Relaxed structures: Tl4CdOCl4

One point defect at a time was put into Tl4CdOCl4: Tl vacancy; H interstitial. The perfect cell has 30 atoms. Its lattice was held, and the atoms relaxed.

Tl4CdOCl4 (I4/mmm), relaxed in rev-vdW-DF2 (VASP):
{"group": "I4/mmm", "cell": {"a": 11.188, "c": 4.767}, "sites": [["Cd", "2b", 0, 0, 0.5], ["Cl", "8j", 0, 0.2425, 0.5], ["O", "2a", 0, 0, 0], ["Tl", "8h", 0.168, 0.168, 0]]}

A neutral Tl vacancy in Tl4CdOCl4 (I4/mmm), 30-atom cell, spin-polarized, relaxed in rev-vdW-DF2 (VASP):
{"group": "Fmm2", "cell": {"a": 14.301, "b": 15.823, "c": 15.823}, "sites": [["Cd", "4a", 0, 0, 0.8256], ["Cd", "8d", 0.1709, 0, 0.338], ["Cl", "8c", 0, 0.1196, 0.7066], ["Cl", "8c", 0, 0.1286, 0.9538], ["Cl", "16e", 0.1695, 0.117, 0.2155], ["Cl", "16e", 0.1721, 0.1165, 0.459], ["O", "4a", 0, 0, 0.3184], ["O", "8d", 0.1585, 0, 0.8474], ["Tl", "4a", 0, 0, 0.172], ["Tl", "8c", 0, 0.1619, 0.35], ["Tl", "8d", 0.1484, 0, 0], ["Tl", "8d", 0.1594, 0, 0.6347], ["Tl", "16e", 0.1653, 0.1684, 0.831]]}

A neutral H interstitial in Tl4CdOCl4 (I4/mmm), 30-atom cell, relaxed in rev-vdW-DF2 (VASP):
31
Lattice="-5.5942 5.5942 7.1503 5.5942 5.5942 7.1503 -5.5942 5.5942 -7.1503" pbc="T T T"
O -5.591 5.614 -7.077
Cd -5.584 5.692 -4.755
Tl -3.225 3.558 -2.383
O -5.583 5.698 -2.383
Tl -7.662 7.705 -2.383
Tl -3.45 7.662 -2.383
Cl -2.828 5.617 -0.089
Cl -5.568 8.362 -0.135
Cd -5.584 5.692 -0.012
Tl -1.832 1.848 0.106
Tl -1.833 9.348 0.134
O -5.591 5.614 2.311
Tl -7.426 7.442 2.277
Tl -3.714 7.397 2.278
Cl 0.026 2.768 2.518
Cl -8.423 11.211 2.472
Cl -2.753 11.248 2.477
Cl -0.023 8.624 2.71
Cl -2.915 5.572 4.767
Cl 2.915 5.593 4.767
Cl -5.594 8.313 4.767
Tl -2.464 9.197 4.767
H -0.06 10.311 4.767
Cl -5.603 14.069 4.767
Cl -0.023 8.624 6.823
Cl -2.753 11.248 7.056
Tl -3.714 7.397 7.256
Tl -3.799 14.895 7.279
Tl -1.833 9.348 9.4
Tl 1.795 9.301 9.405
Cd -0.001 11.173 11.917
